Relaxed structures from a DFT study of one Ar atom in amorphous Si3N4

They can include metastable forms, forms that only their symmetry keeps from distorting, and reference structures, such as a clean host or a free molecule. Many lattices were held, and may come from another functional. Learned potentials proposed many of the starting structures, and made any amorphous part.

A cell of the film with one added Ar (1 Ar, 64 N and 48 Si atoms), relaxed in r2SCAN+rVV10:
113
Lattice="10.5257 -0.2302 0.1105 -0.2302 10.8892 -0.1151 0.1105 -0.1151 10.6351" pbc="T T T"
Si 10.008 1.082 0.245
N 3.938 6.18 0.244
Si 3.106 4.674 0.419
N 1.985 7.729 0.442
N 8.142 8.802 0.487
Si 2.754 0.753 0.564
Si 0.912 6.376 0.567
Si 5.399 6.755 0.811
N 1.094 1.269 0.972
N 6.42 5.408 1
Si 9.4 7.785 1.037
N 4.039 1.65 1.342
N 3.007 10.209 1.376
N 6.137 10.624 1.55
N 8.555 3.991 1.621
N 0.155 9.04 1.639
N 9.119 1.122 1.725
Si 6.926 9.08 1.658
Si 2.068 8.781 1.761
N 2.657 4.137 2.03
N 5.694 7.96 1.97
Si 4.692 0.222 2.071
Si 7.618 5.355 2.219
N 0.593 5.966 2.223
N 8.657 6.771 2.301
Si 7.74 0.434 2.469
Si 8.873 2.637 2.556
Si 3.591 2.798 2.559
Si 0.902 1.514 2.77
Si 1.386 4.712 3.06
N 2.958 8.092 3.12
N 7.983 9.688 3.131
Si 9.964 9.406 3.168
N 7.445 1.891 3.273
Si 4.726 7.881 3.341
N 10.492 2.854 3.384
Si 9.965 6.505 3.416
N 2.415 1.853 3.47
N 4.934 3.42 3.453
N 0.349 0.187 3.734
N 4.862 0.736 3.714
N 4.449 6.255 3.821
N 7.031 5.153 3.863
Si 5.909 2.089 3.984
N 10.309 8.032 4.093
Si 5.341 4.899 4.288
Si 2.902 6.834 4.405
N 1.791 5.55 4.564
N 5.456 8.871 4.563
Si 3.399 1.038 4.659
N 9.675 5.491 4.798
Si 7.158 9.315 4.813
Si 9.92 2.85 5.193
Si 8.097 4.957 5.249
N 2.875 10.381 5.206
N 9.346 1.28 5.521
Si 10.556 0.22 5.582
N 6.142 2.128 5.628
N 8.38 3.358 5.625
N 8.221 8.204 5.693
Si 4.165 9.29 5.72
N 3.448 2.345 5.826
N 3.282 7.736 5.85
Si 10.023 8.122 5.753
N 7.302 -0.217 5.866
N 0.708 3.725 5.898
Si 0.474 5.532 5.927
N 5.14 4.624 6.046
Si 7.754 1.647 6.088
N 0.008 9.864 6.128
N 0.635 7.28 6.358
Si 1.641 10.372 6.419
N 1.286 1.108 6.476
Si 1.905 2.703 6.545
Si 4.921 2.908 6.461
N 7.633 5.708 6.685
Si 7.663 7.371 7.061
Si 2.142 7.674 7.133
Si 5.984 5.55 7.215
N 4.749 10.166 7.192
Si 6.45 10.634 7.335
N 5.933 7.303 7.388
N 2.244 9.354 7.633
N 7.53 1.239 7.782
N 0.115 5.369 7.879
N 4.92 2.411 8.088
N 2.228 3.357 8.123
N 2.535 6.536 8.412
N 8.739 7.66 8.449
Si 3.564 10.034 8.49
Si 1.605 4.961 8.632
N 6.804 9.541 8.654
N 5.939 4.831 8.767
Si 5.705 8.207 8.82
Si 3.431 2.378 8.945
Si 9.595 6.151 8.983
Si 8.249 1.471 9.27
Si 5.66 3.265 9.379
N 4.145 8.653 9.408
Si 8.294 9.212 9.441
N 3.221 0.639 9.457
Ar 0.564 9.597 9.559
N 8.469 5.031 9.664
N 9.104 -0.015 9.777
Si 6.924 5.618 9.913
Si 3.214 7.244 9.868
N 9.639 2.374 9.966
N 6.32 7.203 10.04
N 7.12 2.614 10.082
N 4.076 3.379 10.199
N 1.659 4.904 10.363
Si 8.545 3.569 10.54
N 10.23 6.699 10.494

A cell of the film with one added Ar (1 Ar, 64 N and 48 Si atoms), relaxed in r2SCAN+rVV10:
113
Lattice="10.5257 -0.2302 0.1105 -0.2302 10.8892 -0.1151 0.1105 -0.1151 10.6351" pbc="T T T"
Si 10.041 1.041 0.348
N 3.922 6.168 0.257
Si 3.113 4.656 0.431
N 1.997 7.767 0.46
N 8.112 8.758 0.477
Si 2.799 0.76 0.585
Si 0.934 6.4 0.574
Si 5.395 6.713 0.802
N 1.147 1.243 0.988
N 6.407 5.366 0.975
Si 9.435 7.843 1.018
N 4.095 1.655 1.374
N 3.049 10.22 1.393
N 6.124 10.578 1.516
N 0.151 9.165 1.572
N 8.528 4 1.67
Si 6.907 9.046 1.654
N 9.155 1.168 1.828
Si 2.068 8.832 1.762
N 2.693 4.123 2.042
N 5.678 7.916 1.971
Si 4.724 0.22 2.116
Si 7.619 5.41 2.172
N 0.624 5.977 2.227
N 8.707 6.808 2.27
Si 7.733 0.438 2.404
Si 3.621 2.789 2.591
Si 0.947 1.539 2.756
Si 8.757 2.784 2.828
Si 1.387 4.675 3.053
N 2.918 8.139 3.149
Si 9.955 9.499 3.133
N 7.959 9.677 3.128
N 7.296 1.83 3.167
N 0.179 3.1 3.194
Si 4.676 7.863 3.324
Si 10.028 6.599 3.387
N 2.465 1.806 3.481
N 4.934 3.413 3.529
N 0.292 0.279 3.764
N 4.866 0.703 3.8
N 6.915 5.41 3.776
N 4.35 6.263 3.839
Si 5.907 2.07 4.031
N 10.378 8.144 4.035
Si 5.294 4.942 4.285
Si 2.841 6.878 4.443
N 8.628 3.608 4.45
N 1.756 5.57 4.573
N 5.41 8.846 4.552
Si 3.379 1.001 4.697
Si 7.124 9.219 4.769
N 9.677 5.85 4.901
Si 10.014 2.888 5.007
Si 8.12 5.12 4.978
N 2.805 10.378 5.3
Si 10.466 0.282 5.597
N 9.249 1.423 5.55
N 6.328 2.23 5.67
Si 10.014 8.105 5.69
N 8.202 8.159 5.653
Si 4.12 9.278 5.722
N 6.999 10.519 5.806
N 3.465 2.306 5.865
N 0.653 3.77 5.907
Si 0.482 5.622 5.931
N 3.252 7.761 5.91
N 5.094 4.609 6.038
N -0.105 9.9 6.121
Si 7.661 1.26 6.173
N 0.658 7.353 6.378
N 1.208 1.155 6.485
Si 1.889 2.731 6.544
Si 4.955 2.898 6.47
N 7.611 5.612 6.533
Si 1.526 10.391 6.494
Si 7.691 7.277 7.009
Si 5.998 5.49 7.182
Si 2.112 7.723 7.206
N 4.692 10.091 7.225
N 5.972 7.231 7.38
Si 6.38 10.46 7.431
Ar 8.707 3.4 7.527
N 2.068 9.394 7.793
N 7.498 1.006 7.877
N 0.166 5.434 7.893
N 4.944 2.384 8.089
N 2.241 3.377 8.118
N 2.555 6.546 8.436
N 8.742 7.593 8.422
Si 3.496 10.01 8.539
Si 1.637 4.986 8.644
N 6.029 4.768 8.739
N 6.805 9.434 8.711
Si 5.7 8.12 8.823
Si 3.442 2.376 8.936
Si 9.633 6.157 9.022
Si 8.278 1.357 9.344
Si 5.689 3.223 9.393
N 4.149 8.623 9.401
Si 8.329 9.14 9.44
N 3.236 0.645 9.479
N 9.225 -0.12 9.814
N 8.536 5.027 9.768
Si 6.963 5.578 9.917
Si 3.213 7.245 9.895
N 9.643 2.296 10.037
N 6.313 7.139 10.036
N 7.148 2.555 10.089
N 4.09 3.373 10.189
N 1.664 4.911 10.376
N 10.294 6.787 10.47
Si 8.565 3.512 10.623

A cell of the film with one added Ar (1 Ar, 64 N and 48 Si atoms), relaxed in r2SCAN+rVV10:
113
Lattice="10.5257 -0.2302 0.1105 -0.2302 10.8892 -0.1151 0.1105 -0.1151 10.6351" pbc="T T T"
Si 10.035 1.044 0.33
Si 3.071 4.579 0.288
N 2.114 7.652 0.54
N 8.141 8.79 0.488
Si 2.777 0.728 0.591
Si 0.941 6.373 0.56
Si 5.377 6.741 0.695
N 1.118 1.187 0.991
N 6.398 5.399 0.958
Si 9.456 7.839 1.003
N 4.077 1.617 1.374
N 3.048 10.185 1.397
N 6.109 10.553 1.518
N 0.191 9.129 1.58
N 8.521 4.011 1.665
Si 6.902 9.02 1.661
N 9.128 1.181 1.803
Si 2.106 8.787 1.807
N 2.446 3.842 1.865
N 5.636 7.894 1.976
Si 4.713 0.199 2.118
Si 7.604 5.42 2.167
N 0.615 5.942 2.212
Ar 3.665 5.858 2.244
N 8.712 6.81 2.253
Si 7.709 0.443 2.382
Si 3.551 2.741 2.572
Si 0.909 1.526 2.751
Si 8.727 2.788 2.825
Si 1.313 4.588 3.018
N 7.252 1.845 3.126
Si 9.952 9.487 3.124
N 7.953 9.676 3.131
N 0.126 3.082 3.21
N 2.968 8.173 3.261
Si 10.035 6.589 3.372
Si 4.738 7.938 3.441
N 2.419 1.769 3.498
N 4.855 3.483 3.517
N 0.23 0.286 3.77
N 4.835 0.739 3.787
N 6.926 5.396 3.783
Si 5.862 2.118 3.992
N 10.374 8.137 4.033
N 4.556 6.478 4.34
Si 5.321 4.978 4.393
N 8.581 3.571 4.467
N 1.806 5.59 4.56
Si 2.888 6.939 4.616
N 5.43 9.003 4.588
Si 3.361 1.013 4.704
Si 7.15 9.262 4.799
N 9.7 5.793 4.853
Si 9.988 2.908 5.034
Si 8.136 5.096 4.989
N 2.795 10.413 5.336
Si 10.451 0.303 5.61
N 9.262 1.475 5.628
N 6.307 2.22 5.633
N 8.201 8.134 5.641
Si 10.005 8.14 5.684
Si 4.123 9.357 5.771
N 3.459 2.32 5.858
N 0.656 3.784 5.89
Si 0.48 5.623 5.913
N 7.083 10.545 5.857
N 3.218 7.88 6.032
N 5.133 4.56 6.099
N -0.117 9.922 6.127
Si 7.663 1.315 6.161
N 0.621 7.366 6.365
N 1.196 1.178 6.489
Si 1.887 2.746 6.534
Si 4.958 2.866 6.479
Si 1.509 10.428 6.52
N 7.688 5.54 6.581
Si 7.723 7.245 7.005
Si 6.054 5.447 7.209
Si 2.024 7.793 7.245
N 4.705 10.165 7.247
N 6.01 7.198 7.367
Si 6.4 10.536 7.452
N 0.098 5.38 7.831
N 2.013 9.454 7.848
N 7.507 1.131 7.863
N 4.959 2.337 8.084
N 2.256 3.382 8.103
N 2.414 6.585 8.415
N 8.759 7.602 8.415
Si 3.492 10.023 8.545
Si 1.581 4.982 8.59
N 6.066 4.731 8.748
N 6.814 9.469 8.698
Si 5.727 8.126 8.786
Si 3.449 2.34 8.914
Si 9.632 6.145 8.995
Si 8.312 1.404 9.318
N 4.152 8.605 9.345
Si 5.714 3.189 9.381
Si 8.334 9.156 9.437
N 3.228 0.635 9.488
N 8.554 5.014 9.744
N 9.227 -0.098 9.786
Si 3.213 7.216 9.813
Si 6.985 5.573 9.909
N 9.675 2.322 10.007
N 6.398 7.178 10.006
N 7.169 2.55 10.103
N 4.115 3.295 10.172
N 1.62 4.891 10.315
N 10.329 6.798 10.442
N 4.146 5.952 10.48
Si 8.585 3.52 10.611

A cell of the film with one added Ar (1 Ar, 64 N and 48 Si atoms), relaxed in r2SCAN+rVV10:
113
Lattice="10.5257 -0.2302 0.1105 -0.2302 10.8892 -0.1151 0.1105 -0.1151 10.6351" pbc="T T T"
Si 10.042 1.056 0.323
Si 3.079 4.601 0.3
Si 0.929 6.397 0.542
N 2.054 7.721 0.482
N 8.116 8.805 0.481
Si 2.779 0.727 0.584
Si 5.372 6.718 0.743
N 1.122 1.235 0.99
N 6.368 5.347 0.958
Si 9.44 7.869 0.982
N 4.099 1.598 1.379
N 3.009 10.188 1.38
N 0.12 9.183 1.541
N 6.083 10.497 1.531
N 8.481 4.008 1.664
Si 6.905 8.988 1.684
N 9.099 1.188 1.769
Si 2.009 8.817 1.825
N 2.533 3.929 1.902
Si 4.677 0.136 2.126
Si 7.619 5.449 2.111
N 5.79 7.752 2.1
N 0.576 5.937 2.182
Ar 3.438 6.207 2.204
N 8.697 6.817 2.229
Si 7.7 0.412 2.358
Si 3.571 2.743 2.547
Si 0.916 1.557 2.756
Si 8.707 2.768 2.795
Si 1.341 4.647 3.032
Si 9.928 9.522 3.102
N 7.979 9.694 3.131
N 7.266 1.796 3.15
N 0.099 3.108 3.201
Si 10.034 6.612 3.349
N 2.495 8.283 3.325
N 2.435 1.796 3.491
N 4.897 3.413 3.519
N 0.221 0.317 3.754
N 4.844 0.661 3.805
N 6.824 5.679 3.821
Si 5.668 7.28 3.769
Si 5.874 2.031 4.014
N 10.255 8.164 4.011
N 4.438 6.33 4.326
N 8.485 3.647 4.418
Si 5.171 4.838 4.457
N 1.806 5.611 4.537
Si 2.811 7.101 4.471
Si 3.36 0.998 4.699
N 5.637 8.74 4.679
N 9.698 5.817 4.841
Si 7.261 9.29 4.833
Si 9.933 2.983 5.003
Si 8.127 5.178 5
N 2.842 10.402 5.336
Si 10.46 0.341 5.59
N 9.261 1.529 5.607
N 6.301 2.19 5.65
N 8.242 8.141 5.694
Si 10.035 8.159 5.677
Si 4.183 9.285 5.706
N 3.464 2.321 5.846
N 7.102 10.578 5.845
N 0.631 3.805 5.87
Si 0.514 5.645 5.869
N 3.277 7.852 5.984
N -0.103 9.95 6.103
Si 7.684 1.334 6.177
N 5.131 4.506 6.151
N 0.667 7.383 6.324
N 1.218 1.188 6.455
Si 1.879 2.766 6.509
Si 4.956 2.809 6.513
Si 1.536 10.425 6.487
N 7.68 5.551 6.594
Si 7.726 7.256 7.045
Si 6.05 5.434 7.235
Si 2.084 7.784 7.199
N 4.731 10.132 7.208
N 6.014 7.177 7.406
Si 6.407 10.529 7.441
N 0.106 5.407 7.831
N 2.034 9.442 7.812
N 7.515 1.126 7.869
N 4.953 2.299 8.112
N 2.253 3.394 8.083
N 2.45 6.586 8.393
N 8.759 7.605 8.435
Si 3.501 10.022 8.512
Si 1.592 5.003 8.583
N 6.824 9.463 8.689
N 6.046 4.714 8.763
Si 5.724 8.129 8.81
Si 3.425 2.339 8.915
Si 9.629 6.144 8.996
Si 8.313 1.4 9.324
N 4.156 8.62 9.345
Si 5.696 3.17 9.403
Si 8.337 9.166 9.441
N 3.211 0.633 9.473
N 8.531 5.018 9.741
N 9.241 -0.092 9.778
Si 3.197 7.242 9.817
Si 6.958 5.571 9.914
N 9.669 2.334 10.001
N 6.377 7.179 10.045
N 7.159 2.536 10.11
N 4.092 3.295 10.174
N 1.63 4.908 10.312
N 10.297 6.796 10.442
N 4.139 5.968 10.502
Si 8.564 3.52 10.597

A cell of the film (64 N and 48 Si atoms), relaxed in r2SCAN+rVV10:
112
Lattice="10.5257 -0.2302 0.1105 -0.2302 10.8892 -0.1151 0.1105 -0.1151 10.6351" pbc="T T T"
Si 10.045 1.055 0.322
N 3.923 6.166 0.252
Si 3.112 4.653 0.43
N 1.991 7.764 0.45
N 8.119 8.769 0.472
Si 2.796 0.756 0.587
Si 0.928 6.394 0.573
Si 5.396 6.723 0.796
N 1.143 1.247 0.986
N 6.414 5.379 0.98
Si 9.433 7.839 1.015
N 4.092 1.651 1.376
N 3.048 10.215 1.392
N 6.125 10.581 1.513
N 0.151 9.16 1.577
N 8.53 4.004 1.658
Si 6.911 9.049 1.652
N 9.15 1.184 1.797
Si 2.068 8.824 1.759
N 2.691 4.126 2.045
N 5.677 7.923 1.969
Si 4.723 0.218 2.116
Si 7.622 5.413 2.182
N 0.625 5.981 2.231
N 8.705 6.814 2.277
Si 7.738 0.443 2.389
Si 3.618 2.789 2.591
Si 0.937 1.543 2.759
Si 8.768 2.791 2.822
Si 1.388 4.681 3.059
N 2.921 8.132 3.147
Si 9.949 9.499 3.138
N 7.962 9.676 3.126
N 7.315 1.823 3.18
N 0.172 3.103 3.203
Si 4.679 7.864 3.326
Si 10.027 6.6 3.393
N 2.459 1.802 3.479
N 4.938 3.416 3.522
N 0.253 0.296 3.773
N 4.866 0.706 3.799
N 6.925 5.411 3.797
N 4.356 6.263 3.846
Si 5.91 2.072 4.023
N 10.379 8.146 4.042
Si 5.301 4.942 4.29
Si 2.844 6.873 4.447
N 8.622 3.599 4.453
N 1.755 5.568 4.583
N 5.414 8.852 4.556
Si 3.377 1.004 4.696
Si 7.128 9.218 4.779
N 9.678 5.842 4.903
Si 10.009 2.906 5.031
Si 8.128 5.099 5.007
N 2.805 10.377 5.295
Si 10.459 0.295 5.618
N 9.267 1.47 5.631
N 6.322 2.236 5.664
N 8.196 8.132 5.654
Si 10.012 8.106 5.697
Si 4.121 9.281 5.722
N 7.033 10.531 5.81
N 3.461 2.313 5.861
N 0.646 3.773 5.929
N 3.25 7.764 5.912
N 5.106 4.607 6.042
Si 0.468 5.615 5.951
N -0.112 9.903 6.125
Si 7.665 1.291 6.161
N 0.647 7.349 6.393
N 1.217 1.151 6.488
Si 4.951 2.898 6.471
Si 1.527 10.388 6.49
Si 1.885 2.73 6.552
N 7.67 5.527 6.601
Si 7.714 7.238 7.014
Si 6.023 5.457 7.197
Si 2.107 7.72 7.207
N 4.703 10.104 7.219
N 5.999 7.202 7.371
Si 6.392 10.496 7.427
N 2.072 9.395 7.788
N 7.507 1.08 7.857
N 0.136 5.388 7.883
N 4.94 2.376 8.089
N 2.241 3.37 8.124
N 2.53 6.538 8.435
N 8.749 7.588 8.423
Si 3.502 10.009 8.533
Si 1.618 4.97 8.644
N 6.814 9.449 8.694
N 5.997 4.763 8.757
Si 5.714 8.118 8.801
Si 3.44 2.371 8.941
Si 9.619 6.129 9.009
Si 8.299 1.389 9.315
Si 5.689 3.211 9.396
N 4.155 8.609 9.377
Si 8.336 9.149 9.431
N 3.237 0.638 9.48
N 8.514 4.997 9.712
N 9.23 -0.104 9.79
Si 6.954 5.572 9.915
Si 3.209 7.237 9.885
N 9.659 2.32 9.994
N 6.319 7.143 10.027
N 7.152 2.552 10.086
N 4.088 3.363 10.196
N 1.661 4.903 10.377
N 10.274 6.758 10.472
Si 8.567 3.517 10.599
